Relaxed structures from a DFT study of Mo(NH)Cl adsorbed on Mo/N-terminated β-Mo2N(001)

They can include metastable forms and reference structures, such as a clean host or a free molecule. Learned potentials proposed many of the starting structures, and made any amorphous part.

A slab (ClHMo73N37), relaxed in rev-vdW-DF2 with the first 72 atoms held:
112
Lattice="12.0037 0 0 -3.0009 9.0027 0 0 0 27.5" pbc="T T F"
Mo 1.511 1.5 6
Mo 7.512 1.5 6
Mo -1.49 4.501 6
Mo 4.511 4.501 6
Mo 1.51 7.502 6
Mo 7.512 7.502 6
N 0.01 0 6.094
N 6.012 0 6.094
N 3.011 3.001 6.094
N 9.013 3.001 6.094
N 0.01 6.002 6.094
N 6.012 6.002 6.094
Mo 4.511 1.5 6.189
Mo 10.513 1.5 6.189
Mo 1.511 4.501 6.189
Mo 7.512 4.501 6.189
Mo -1.49 7.502 6.189
Mo 4.511 7.502 6.189
Mo 3.011 0 7.997
Mo 9.013 0 7.997
Mo 0.01 3.001 7.997
Mo 6.012 3.001 7.997
Mo 3.011 6.002 7.997
Mo 9.013 6.002 7.997
N 1.511 1.5 8.091
N 7.512 1.5 8.091
N -1.49 4.501 8.091
N 4.511 4.501 8.091
N 1.51 7.502 8.091
N 7.512 7.502 8.091
Mo 0.01 0 8.185
Mo 6.012 0 8.185
Mo 3.011 3.001 8.185
Mo 9.013 3.001 8.185
Mo 0.01 6.002 8.185
Mo 6.012 6.002 8.185
Mo 4.511 1.5 9.993
Mo 10.513 1.5 9.993
Mo 1.511 4.501 9.993
Mo 7.512 4.501 9.993
Mo -1.49 7.502 9.993
Mo 4.511 7.502 9.993
N 3.011 0 10.088
N 9.013 0 10.088
N 0.01 3.001 10.088
N 6.012 3.001 10.088
N 3.011 6.002 10.088
N 9.013 6.002 10.088
Mo 1.511 1.5 10.182
Mo 7.512 1.5 10.182
Mo -1.49 4.501 10.182
Mo 4.511 4.501 10.182
Mo 1.51 7.502 10.182
Mo 7.512 7.502 10.182
Mo 0.01 0 11.99
Mo 6.012 0 11.99
Mo 3.011 3.001 11.99
Mo 9.013 3.001 11.99
Mo 0.01 6.002 11.99
Mo 6.012 6.002 11.99
N 4.511 1.5 12.084
N 10.513 1.5 12.084
N 1.511 4.501 12.084
N 7.512 4.501 12.084
N -1.49 7.502 12.084
N 4.511 7.502 12.084
Mo 3.011 0 12.178
Mo 9.013 0 12.178
Mo 0.01 3.001 12.178
Mo 6.012 3.001 12.178
Mo 3.011 6.002 12.178
Mo 9.013 6.002 12.178
N 3.014 2.994 14.04
N 0.01 6.003 14.021
N 0 0.009 14.054
Mo 1.508 1.524 14.147
N 9.013 3 14.051
Mo -1.485 4.518 14.104
N 6.012 5.997 14.058
Mo 1.511 7.474 14.125
N 3.028 8.992 14.051
Mo 4.52 1.478 14.25
Mo 7.525 1.493 14.162
Mo 10.468 1.456 14.239
Mo 1.514 4.516 14.244
Mo 4.49 4.5 14.154
Mo 4.555 7.529 14.245
Mo 7.501 7.511 14.163
Mo 7.517 4.499 14.265
Mo -1.49 7.516 14.251
Mo 6.023 0.011 16.044
Mo 6.03 2.991 15.973
Mo 8.997 2.976 16.05
Mo 9.003 6.003 15.973
Mo -2.989 8.974 16.046
Mo 0.013 9 15.969
Mo 6.017 9 15.989
Mo 3.017 3.001 16.101
Mo 0.125 3.127 16.132
Mo 2.9 5.873 16.11
Mo 6.045 6.001 16.055
N 10.456 4.501 16.219
Mo 0.042 5.989 16.156
N 1.506 1.446 16.27
N 4.578 4.492 16.271
N 1.534 7.543 16.252
N 7.524 1.48 16.354
N 7.505 7.513 16.356
Mo 1.426 4.471 17.975
N 0.167 5.835 18.197
Cl 3.076 2.901 18.658
H -0.245 6.373 18.964

A slab (ClHMo73N37), relaxed in rev-vdW-DF2 with the first 72 atoms held:
112
Lattice="12.0037 0 0 -3.0009 9.0027 0 0 0 27.5" pbc="T T F"
Mo 1.511 1.5 6
Mo 7.512 1.5 6
Mo -1.49 4.501 6
Mo 4.511 4.501 6
Mo 1.51 7.502 6
Mo 7.512 7.502 6
N 0.01 0 6.094
N 6.012 0 6.094
N 3.011 3.001 6.094
N 9.013 3.001 6.094
N 0.01 6.002 6.094
N 6.012 6.002 6.094
Mo 4.511 1.5 6.189
Mo 10.513 1.5 6.189
Mo 1.511 4.501 6.189
Mo 7.512 4.501 6.189
Mo -1.49 7.502 6.189
Mo 4.511 7.502 6.189
Mo 3.011 0 7.997
Mo 9.013 0 7.997
Mo 0.01 3.001 7.997
Mo 6.012 3.001 7.997
Mo 3.011 6.002 7.997
Mo 9.013 6.002 7.997
N 1.511 1.5 8.091
N 7.512 1.5 8.091
N -1.49 4.501 8.091
N 4.511 4.501 8.091
N 1.51 7.502 8.091
N 7.512 7.502 8.091
Mo 0.01 0 8.185
Mo 6.012 0 8.185
Mo 3.011 3.001 8.185
Mo 9.013 3.001 8.185
Mo 0.01 6.002 8.185
Mo 6.012 6.002 8.185
Mo 4.511 1.5 9.993
Mo 10.513 1.5 9.993
Mo 1.511 4.501 9.993
Mo 7.512 4.501 9.993
Mo -1.49 7.502 9.993
Mo 4.511 7.502 9.993
N 3.011 0 10.088
N 9.013 0 10.088
N 0.01 3.001 10.088
N 6.012 3.001 10.088
N 3.011 6.002 10.088
N 9.013 6.002 10.088
Mo 1.511 1.5 10.182
Mo 7.512 1.5 10.182
Mo -1.49 4.501 10.182
Mo 4.511 4.501 10.182
Mo 1.51 7.502 10.182
Mo 7.512 7.502 10.182
Mo 0.01 0 11.99
Mo 6.012 0 11.99
Mo 3.011 3.001 11.99
Mo 9.013 3.001 11.99
Mo 0.01 6.002 11.99
Mo 6.012 6.002 11.99
N 4.511 1.5 12.084
N 10.513 1.5 12.084
N 1.511 4.501 12.084
N 7.512 4.501 12.084
N -1.49 7.502 12.084
N 4.511 7.502 12.084
Mo 3.011 0 12.178
Mo 9.013 0 12.178
Mo 0.01 3.001 12.178
Mo 6.012 3.001 12.178
Mo 3.011 6.002 12.178
Mo 9.013 6.002 12.178
N 3.025 2.982 14.046
N 3.015 8.999 14.05
N -0.004 0.013 14.055
Mo 1.482 1.502 14.13
N 9.001 3.023 14.051
N 0.024 5.992 14.054
N 6.015 6.005 14.055
Mo 1.519 7.471 14.127
Mo 4.563 1.54 14.249
Mo 7.501 1.509 14.152
Mo -1.474 4.518 14.158
Mo 4.526 4.489 14.151
Mo -1.494 7.5 14.24
Mo 7.522 7.524 14.161
Mo 10.516 1.522 14.254
Mo 1.507 4.484 14.251
Mo 7.471 4.471 14.256
Mo 4.511 7.499 14.256
Mo 6.048 0.007 16.043
Mo 9.01 0 15.981
Mo 0.009 3.001 15.983
Mo 3.008 3.041 16.035
Mo 6.007 2.994 15.98
Mo 9.012 2.957 16.039
Mo 3.01 5.996 15.978
Mo 5.967 5.995 16.047
Mo 8.989 5.987 16.045
Mo 3.023 0.004 16.066
Mo -0.103 6.104 16.124
Mo -2.88 8.899 16.125
N 7.504 1.509 16.348
N 1.494 1.555 16.256
N 4.518 4.486 16.347
N 10.511 4.451 16.276
N 1.575 7.468 16.25
N 7.449 7.521 16.274
Mo -1.456 7.534 17.91
N -0.143 8.841 18.105
Cl 8.933 5.931 18.588
H 3.364 0.348 18.835

A slab (ClHMo73N37), relaxed in rev-vdW-DF2 with the first 72 atoms held:
112
Lattice="12.0037 0 0 -3.0009 9.0027 0 0 0 27.5" pbc="T T F"
Mo 1.511 1.5 6
Mo 7.512 1.5 6
Mo -1.49 4.501 6
Mo 4.511 4.501 6
Mo 1.51 7.502 6
Mo 7.512 7.502 6
N 0.01 0 6.094
N 6.012 0 6.094
N 3.011 3.001 6.094
N 9.013 3.001 6.094
N 0.01 6.002 6.094
N 6.012 6.002 6.094
Mo 4.511 1.5 6.189
Mo 10.513 1.5 6.189
Mo 1.511 4.501 6.189
Mo 7.512 4.501 6.189
Mo -1.49 7.502 6.189
Mo 4.511 7.502 6.189
Mo 3.011 0 7.997
Mo 9.013 0 7.997
Mo 0.01 3.001 7.997
Mo 6.012 3.001 7.997
Mo 3.011 6.002 7.997
Mo 9.013 6.002 7.997
N 1.511 1.5 8.091
N 7.512 1.5 8.091
N -1.49 4.501 8.091
N 4.511 4.501 8.091
N 1.51 7.502 8.091
N 7.512 7.502 8.091
Mo 0.01 0 8.185
Mo 6.012 0 8.185
Mo 3.011 3.001 8.185
Mo 9.013 3.001 8.185
Mo 0.01 6.002 8.185
Mo 6.012 6.002 8.185
Mo 4.511 1.5 9.993
Mo 10.513 1.5 9.993
Mo 1.511 4.501 9.993
Mo 7.512 4.501 9.993
Mo -1.49 7.502 9.993
Mo 4.511 7.502 9.993
N 3.011 0 10.088
N 9.013 0 10.088
N 0.01 3.001 10.088
N 6.012 3.001 10.088
N 3.011 6.002 10.088
N 9.013 6.002 10.088
Mo 1.511 1.5 10.182
Mo 7.512 1.5 10.182
Mo -1.49 4.501 10.182
Mo 4.511 4.501 10.182
Mo 1.51 7.502 10.182
Mo 7.512 7.502 10.182
Mo 0.01 0 11.99
Mo 6.012 0 11.99
Mo 3.011 3.001 11.99
Mo 9.013 3.001 11.99
Mo 0.01 6.002 11.99
Mo 6.012 6.002 11.99
N 4.511 1.5 12.084
N 10.513 1.5 12.084
N 1.511 4.501 12.084
N 7.512 4.501 12.084
N -1.49 7.502 12.084
N 4.511 7.502 12.084
Mo 3.011 0 12.178
Mo 9.013 0 12.178
Mo 0.01 3.001 12.178
Mo 6.012 3.001 12.178
Mo 3.011 6.002 12.178
Mo 9.013 6.002 12.178
N 3.013 2.996 14.045
N 9.017 2.983 14.027
N 6.004 0.006 14.066
Mo -1.49 4.479 14.135
Mo 4.514 4.491 14.079
N 0.008 5.994 14.053
N 6.006 6.003 14.06
Mo 7.476 7.49 14.146
N -2.971 8.988 14.055
Mo 1.526 1.499 14.165
Mo 7.503 1.533 14.165
Mo 10.526 1.473 14.248
Mo 7.495 4.469 14.236
Mo 1.493 7.52 14.165
Mo -1.418 7.555 14.232
Mo 4.49 1.484 14.264
Mo 1.508 4.5 14.256
Mo 4.537 7.512 14.27
Mo 0.004 -0.001 16.043
Mo 3.017 0.006 15.987
Mo 0.016 2.998 15.982
Mo 2.939 2.971 16.044
Mo 0.072 6.01 16.049
Mo 2.987 6.029 15.965
Mo 9.012 5.981 16.024
Mo 6.022 8.993 15.999
Mo 8.944 2.951 16.104
Mo 6.06 3.155 16.097
N 4.387 4.522 16.143
Mo 6.116 5.924 16.145
Mo 3.036 8.989 16.055
N 7.49 1.446 16.339
N -1.402 4.486 16.256
N 7.508 7.563 16.319
N 1.496 1.461 16.356
N 1.507 7.541 16.358
N 6.322 4.58 17.827
Mo 8.242 4.575 17.876
H 5.61 4.541 18.564
Cl 9.598 4.659 19.709

A slab (ClHMo73N37), relaxed in rev-vdW-DF2 with the first 72 atoms held:
112
Lattice="12.0037 0 0 -3.0009 9.0027 0 0 0 27.5" pbc="T T F"
Mo 1.511 1.5 6
Mo 7.512 1.5 6
Mo -1.49 4.501 6
Mo 4.511 4.501 6
Mo 1.51 7.502 6
Mo 7.512 7.502 6
N 0.01 0 6.094
N 6.012 0 6.094
N 3.011 3.001 6.094
N 9.013 3.001 6.094
N 0.01 6.002 6.094
N 6.012 6.002 6.094
Mo 4.511 1.5 6.189
Mo 10.513 1.5 6.189
Mo 1.511 4.501 6.189
Mo 7.512 4.501 6.189
Mo -1.49 7.502 6.189
Mo 4.511 7.502 6.189
Mo 3.011 0 7.997
Mo 9.013 0 7.997
Mo 0.01 3.001 7.997
Mo 6.012 3.001 7.997
Mo 3.011 6.002 7.997
Mo 9.013 6.002 7.997
N 1.511 1.5 8.091
N 7.512 1.5 8.091
N -1.49 4.501 8.091
N 4.511 4.501 8.091
N 1.51 7.502 8.091
N 7.512 7.502 8.091
Mo 0.01 0 8.185
Mo 6.012 0 8.185
Mo 3.011 3.001 8.185
Mo 9.013 3.001 8.185
Mo 0.01 6.002 8.185
Mo 6.012 6.002 8.185
Mo 4.511 1.5 9.993
Mo 10.513 1.5 9.993
Mo 1.511 4.501 9.993
Mo 7.512 4.501 9.993
Mo -1.49 7.502 9.993
Mo 4.511 7.502 9.993
N 3.011 0 10.088
N 9.013 0 10.088
N 0.01 3.001 10.088
N 6.012 3.001 10.088
N 3.011 6.002 10.088
N 9.013 6.002 10.088
Mo 1.511 1.5 10.182
Mo 7.512 1.5 10.182
Mo -1.49 4.501 10.182
Mo 4.511 4.501 10.182
Mo 1.51 7.502 10.182
Mo 7.512 7.502 10.182
Mo 0.01 0 11.99
Mo 6.012 0 11.99
Mo 3.011 3.001 11.99
Mo 9.013 3.001 11.99
Mo 0.01 6.002 11.99
Mo 6.012 6.002 11.99
N 4.511 1.5 12.084
N 10.513 1.5 12.084
N 1.511 4.501 12.084
N 7.512 4.501 12.084
N -1.49 7.502 12.084
N 4.511 7.502 12.084
Mo 3.011 0 12.178
Mo 9.013 0 12.178
Mo 0.01 3.001 12.178
Mo 6.012 3.001 12.178
Mo 3.011 6.002 12.178
Mo 9.013 6.002 12.178
Mo 7.536 7.495 13.879
N 0.009 0.005 14.067
N 6 0.015 14.063
N 3.019 3.017 14.073
N 9.017 2.998 14.055
Mo -1.429 4.437 14.105
N 0.011 5.998 14.055
N 6.02 6.017 14.089
Mo 1.515 1.493 14.162
Mo 7.49 1.526 14.17
Mo 4.549 4.516 14.199
Mo 1.5 7.504 14.173
Mo 4.512 1.518 14.274
Mo 10.55 1.534 14.261
Mo 1.493 4.496 14.272
Mo 7.476 4.479 14.266
Mo -1.484 7.537 14.262
Mo 4.475 7.495 14.255
N 7.502 7.5 15.868
Mo 3.003 -0.001 15.993
Mo -0.002 3.002 16.004
Mo 5.998 3.007 16.021
Mo 8.992 3.001 16.045
Mo -0.046 6.029 16.046
Mo 2.977 6.002 15.986
Mo 9 5.975 16.016
Mo 5.948 8.906 16.032
Mo 6.005 0.007 16.056
Mo 0.039 0.073 16.114
Mo 2.991 3.006 16.064
Mo 5.916 6.004 16.137
N 7.477 1.522 16.343
N -1.482 4.474 16.311
N 1.492 7.503 16.34
N 1.529 1.522 16.377
N 4.454 4.477 16.389
N 5.894 7.536 17.677
Mo 7.909 7.396 17.9
H 5.236 7.582 18.463
Cl 9.009 7.255 19.868

A slab (ClHMo73N37), relaxed in rev-vdW-DF2 with the first 72 atoms held:
112
Lattice="12.0037 0 0 -3.0009 9.0027 0 0 0 27.5" pbc="T T F"
Mo 1.511 1.5 6
Mo 7.512 1.5 6
Mo -1.49 4.501 6
Mo 4.511 4.501 6
Mo 1.51 7.502 6
Mo 7.512 7.502 6
N 0.01 0 6.094
N 6.012 0 6.094
N 3.011 3.001 6.094
N 9.013 3.001 6.094
N 0.01 6.002 6.094
N 6.012 6.002 6.094
Mo 4.511 1.5 6.189
Mo 10.513 1.5 6.189
Mo 1.511 4.501 6.189
Mo 7.512 4.501 6.189
Mo -1.49 7.502 6.189
Mo 4.511 7.502 6.189
Mo 3.011 0 7.997
Mo 9.013 0 7.997
Mo 0.01 3.001 7.997
Mo 6.012 3.001 7.997
Mo 3.011 6.002 7.997
Mo 9.013 6.002 7.997
N 1.511 1.5 8.091
N 7.512 1.5 8.091
N -1.49 4.501 8.091
N 4.511 4.501 8.091
N 1.51 7.502 8.091
N 7.512 7.502 8.091
Mo 0.01 0 8.185
Mo 6.012 0 8.185
Mo 3.011 3.001 8.185
Mo 9.013 3.001 8.185
Mo 0.01 6.002 8.185
Mo 6.012 6.002 8.185
Mo 4.511 1.5 9.993
Mo 10.513 1.5 9.993
Mo 1.511 4.501 9.993
Mo 7.512 4.501 9.993
Mo -1.49 7.502 9.993
Mo 4.511 7.502 9.993
N 3.011 0 10.088
N 9.013 0 10.088
N 0.01 3.001 10.088
N 6.012 3.001 10.088
N 3.011 6.002 10.088
N 9.013 6.002 10.088
Mo 1.511 1.5 10.182
Mo 7.512 1.5 10.182
Mo -1.49 4.501 10.182
Mo 4.511 4.501 10.182
Mo 1.51 7.502 10.182
Mo 7.512 7.502 10.182
Mo 0.01 0 11.99
Mo 6.012 0 11.99
Mo 3.011 3.001 11.99
Mo 9.013 3.001 11.99
Mo 0.01 6.002 11.99
Mo 6.012 6.002 11.99
N 4.511 1.5 12.084
N 10.513 1.5 12.084
N 1.511 4.501 12.084
N 7.512 4.501 12.084
N -1.49 7.502 12.084
N 4.511 7.502 12.084
Mo 3.011 0 12.178
Mo 9.013 0 12.178
Mo 0.01 3.001 12.178
Mo 6.012 3.001 12.178
Mo 3.011 6.002 12.178
Mo 9.013 6.002 12.178
N 3.005 3.006 14.042
Mo 4.428 4.58 14.044
N 6.01 6.015 14.04
N 6.01 0.021 14.052
N 9.017 2.98 14.058
Mo -1.494 4.498 14.107
N 0.014 6.011 14.05
N -2.971 8.983 14.064
Mo 4.459 1.45 14.249
Mo 1.538 1.468 14.16
Mo 7.512 1.513 14.166
Mo 10.52 1.484 14.243
Mo 7.555 4.531 14.237
Mo 7.574 7.443 14.169
Mo 1.53 7.534 14.18
Mo 1.503 4.516 14.256
Mo -1.452 7.521 14.255
Mo 4.492 7.512 14.274
Mo 0.013 2.94 15.96
Mo 2.948 3.006 16.035
Mo 5.903 3.108 15.991
Mo 0.031 6.006 16.046
Mo 2.989 6.005 15.985
Mo 5.993 6.023 16.029
Mo 6.116 8.938 15.983
Mo 0.003 8.987 15.996
Mo 5.976 0.003 16.129
Mo 9.021 3.083 16.141
Mo 8.928 5.825 16.107
Mo 8.991 8.998 16.055
N -1.352 4.472 16.238
N 4.431 4.55 16.249
N 7.707 1.306 16.329
N 1.524 1.46 16.348
N 1.487 7.502 16.345
N 7.565 7.417 16.362
N 8.35 4.303 17.719
Mo 7.122 2.597 17.82
H 9.029 4.407 18.492
Cl 6.043 0.496 18.663
